Relaxed structures: Sc3VO4Cl4

In Sc3VO4Cl4, every Sc atom was replaced by Al or In. Each began in the structure of Sc3VO4Cl4, and the atoms and the lattice relaxed within its symmetry.

Sc3VO4Cl4 (Fmm2), spin-polarized, relaxed in BEEF-vdW (VASP):
{"group": "Fmm2", "cell": {"a": 6.951, "b": 7.879, "c": 16.863}, "sites": [["Cl", "8c", 0, 0.25, 0.6642], ["Cl", "8d", 0.2381, 0, 0.8393], ["O", "8c", 0, 0.2426, 0.9789], ["O", "8d", 0.2466, 0, 0.5186], ["Sc", "4a", 0, 0, 0.4429], ["Sc", "8b", 0.25, 0.25, 0.0559], ["V", "4a", 0, 0, 0.9433]]}

Sc3VO4Cl4 (Fmm2), spin-polarized, relaxed in r2SCAN+D3(BJ)-ATM (our DFT code):
{"group": "Fmm2", "cell": {"a": 6.857, "b": 7.779, "c": 16.219}, "sites": [["Cl", "8c", 0, 0.2498, 0.6692], ["Cl", "8d", 0.2381, 0, 0.8346], ["O", "8c", 0, 0.2434, 0.9784], ["O", "8d", 0.2484, 0, 0.5188], ["Sc", "4a", 0, 0, 0.4411], ["Sc", "8b", 0.25, 0.25, 0.0573], ["V", "4a", 0, 0, 0.9424]]}

Sc3VO4Cl4 (Fmm2), spin-polarized, relaxed in HSE06+D3(BJ) (our DFT code):
{"group": "Fmm2", "cell": {"a": 6.815, "b": 7.735, "c": 15.889}, "sites": [["Cl", "8c", 0, 0.2496, 0.172], ["Cl", "8d", 0.2382, 0, 0.8318], ["O", "8c", 0, 0.2439, 0.9781], ["O", "8d", 0.2492, 0, 0.519], ["Sc", "4a", 0, 0, 0.4399], ["Sc", "8b", 0.25, 0.25, 0.0583], ["V", "4a", 0, 0, 0.9416]]}

Al3VO4Cl4 (Fmm2), spin-polarized, relaxed in rVV10 (our DFT code):
{"group": "Fmm2", "cell": {"a": 6.466, "b": 7.355, "c": 15.636}, "sites": [["Al", "4a", 0, 0, 0.4505], ["Al", "8b", 0.25, 0.25, 0.0546], ["Cl", "8c", 0, 0.2468, 0.1623], ["Cl", "8d", 0.2393, 0, 0.335], ["O", "8c", 0, 0.2478, 0.4779], ["O", "8d", 0.242, 0, 0.5261], ["V", "4a", 0, 0, 0.9375]]}

Al3VO4Cl4 (Fmm2), spin-polarized, relaxed in BEEF-vdW (VASP):
{"group": "Fmm2", "cell": {"a": 6.458, "b": 7.381, "c": 16.373}, "sites": [["Al", "4a", 0, 0, 0.4532], ["Al", "8b", 0.25, 0.25, 0.0519], ["Cl", "8c", 0, 0.2466, 0.1545], ["Cl", "8d", 0.239, 0, 0.3428], ["O", "8c", 0, 0.2481, 0.479], ["O", "8d", 0.2413, 0, 0.5249], ["V", "4a", 0, 0, 0.9406]]}

Al3VO4Cl4 (Fmm2), spin-polarized, relaxed in r2SCAN+D3(BJ)-ATM (our DFT code):
{"group": "Fmm2", "cell": {"a": 6.372, "b": 7.298, "c": 15.769}, "sites": [["Al", "4a", 0, 0, 0.4521], ["Al", "8b", 0.25, 0.25, 0.0529], ["Cl", "8c", 0, 0.2467, 0.1587], ["Cl", "8d", 0.2388, 0, 0.3385], ["O", "8c", 0, 0.2476, 0.4783], ["O", "8d", 0.2421, 0, 0.5257], ["V", "4a", 0, 0, 0.9397]]}

Al3VO4Cl4 (Fmm2), spin-polarized, relaxed in HSE06+D3(BJ) (our DFT code):
{"group": "Fmm2", "cell": {"a": 6.327, "b": 7.268, "c": 15.485}, "sites": [["Al", "4a", 0, 0, 0.4513], ["Al", "8b", 0.25, 0.25, 0.0537], ["Cl", "8c", 0, 0.2474, 0.1608], ["Cl", "8d", 0.2386, 0, 0.3363], ["O", "8c", 0, 0.2473, 0.4778], ["O", "8d", 0.2431, 0, 0.5262], ["V", "4a", 0, 0, 0.9393]]}

VIn3O4Cl4 (Fmm2), spin-polarized, relaxed in rVV10 (our DFT code):
{"group": "Fmm2", "cell": {"a": 7.12, "b": 8.038, "c": 16.028}, "sites": [["Cl", "8c", 0, 0.2484, 0.678], ["Cl", "8d", 0.2325, 0, 0.8289], ["In", "4a", 0, 0, 0.4324], ["In", "8b", 0.25, 0.25, 0.0637], ["O", "8c", 0, 0.2375, 0.9745], ["O", "8d", 0.2435, 0, 0.0186], ["V", "4a", 0, 0, 0.9404]]}

VIn3O4Cl4 (Fmm2), spin-polarized, relaxed in BEEF-vdW (VASP):
{"group": "Fmm2", "cell": {"a": 7.114, "b": 8.086, "c": 16.932}, "sites": [["Cl", "8c", 0, 0.2469, 0.6681], ["Cl", "8d", 0.2346, 0, 0.8379], ["In", "4a", 0, 0, 0.4366], ["In", "8b", 0.25, 0.25, 0.0598], ["O", "8c", 0, 0.237, 0.9761], ["O", "8d", 0.2448, 0, 0.018], ["V", "4a", 0, 0, 0.9437]]}

VIn3O4Cl4 (Fmm2), spin-polarized, relaxed in r2SCAN+D3(BJ)-ATM (our DFT code):
{"group": "Fmm2", "cell": {"a": 6.989, "b": 7.956, "c": 16.267}, "sites": [["Cl", "8c", 0, 0.2464, 0.6721], ["Cl", "8d", 0.2357, 0, 0.8335], ["In", "4a", 0, 0, 0.4358], ["In", "8b", 0.25, 0.25, 0.0609], ["O", "8c", 0, 0.2388, 0.9755], ["O", "8d", 0.2451, 0, 0.0189], ["V", "4a", 0, 0, 0.9424]]}

VIn3O4Cl4 (Fmm2), spin-polarized, relaxed in HSE06+D3(BJ) (our DFT code):
{"group": "Fmm2", "cell": {"a": 6.951, "b": 7.9, "c": 15.921}, "sites": [["Cl", "8c", 0, 0.2472, 0.6749], ["Cl", "8d", 0.2358, 0, 0.8306], ["In", "4a", 0, 0, 0.4342], ["In", "8b", 0.25, 0.25, 0.0622], ["O", "8c", 0, 0.2399, 0.9749], ["O", "8d", 0.2444, 0, 0.0194], ["V", "4a", 0, 0, 0.9418]]}

Al3VO4Cl4 (Fmm2), held on the lattice of Sc3VO4Cl4, spin-polarized, relaxed in r2SCAN+D3(BJ) (our DFT code):
{"group": "Fmm2", "cell": {"a": 6.853, "b": 7.775, "c": 16.101}, "sites": [["Al", "4a", 0, 0, 0.4574], ["Al", "8b", 0.25, 0.25, 0.0479], ["Cl", "8c", 0, 0.2439, 0.1502], ["Cl", "8d", 0.2393, 0, 0.3481], ["O", "8c", 0, 0.2492, 0.4785], ["O", "8d", 0.2372, 0, 0.5239], ["V", "4a", 0, 0, 0.9451]]}

Al3VO4Cl4 (Fmm2), held on the lattice of Sc3VO4Cl4, spin-polarized, relaxed in rVV10 (our DFT code):
{"group": "Fmm2", "cell": {"a": 6.923, "b": 7.85, "c": 16.011}, "sites": [["Al", "4a", 0, 0, 0.4561], ["Al", "8b", 0.25, 0.25, 0.0496], ["Cl", "8c", 0, 0.2434, 0.1539], ["Cl", "8d", 0.2403, 0, 0.3446], ["O", "8c", 0, 0.2498, 0.9784], ["O", "8d", 0.2363, 0, 0.5241], ["V", "4a", 0, 0, 0.9429]]}

Al3VO4Cl4 (Fmm2), held on the lattice of Sc3VO4Cl4, spin-polarized, relaxed in BEEF-vdW (VASP):
{"group": "Fmm2", "cell": {"a": 6.951, "b": 7.878, "c": 16.862}, "sites": [["Al", "4a", 0, 0, 0.459], ["Al", "8b", 0.25, 0.25, 0.0469], ["Cl", "8c", 0, 0.2437, 0.1456], ["Cl", "8d", 0.2397, 0, 0.3527], ["O", "8c", 0, 0.2493, 0.9796], ["O", "8d", 0.2348, 0, 0.5229], ["V", "4a", 0, 0, 0.9454]]}

Al3VO4Cl4 (Fmm2), held on the lattice of Sc3VO4Cl4, spin-polarized, relaxed in r2SCAN+D3(BJ)-ATM (our DFT code):
{"group": "Fmm2", "cell": {"a": 6.857, "b": 7.779, "c": 16.22}, "sites": [["Al", "4a", 0, 0, 0.4578], ["Al", "8b", 0.25, 0.25, 0.0476], ["Cl", "8c", 0, 0.2439, 0.1491], ["Cl", "8d", 0.2393, 0, 0.3493], ["O", "8c", 0, 0.2492, 0.4787], ["O", "8d", 0.2372, 0, 0.5237], ["V", "4a", 0, 0, 0.9455]]}

Al3VO4Cl4 (Fmm2), held on the lattice of Sc3VO4Cl4, spin-polarized, relaxed in HSE06+D3(BJ) (our DFT code):
{"group": "Fmm2", "cell": {"a": 6.815, "b": 7.735, "c": 15.885}, "sites": [["Al", "4a", 0, 0, 0.4568], ["Al", "8b", 0.25, 0.25, 0.0485], ["Cl", "8c", 0, 0.2447, 0.1517], ["Cl", "8d", 0.2389, 0, 0.3466], ["O", "8c", 0, 0.2489, 0.4783], ["O", "8d", 0.2386, 0, 0.5241], ["V", "4a", 0, 0, 0.9448]]}
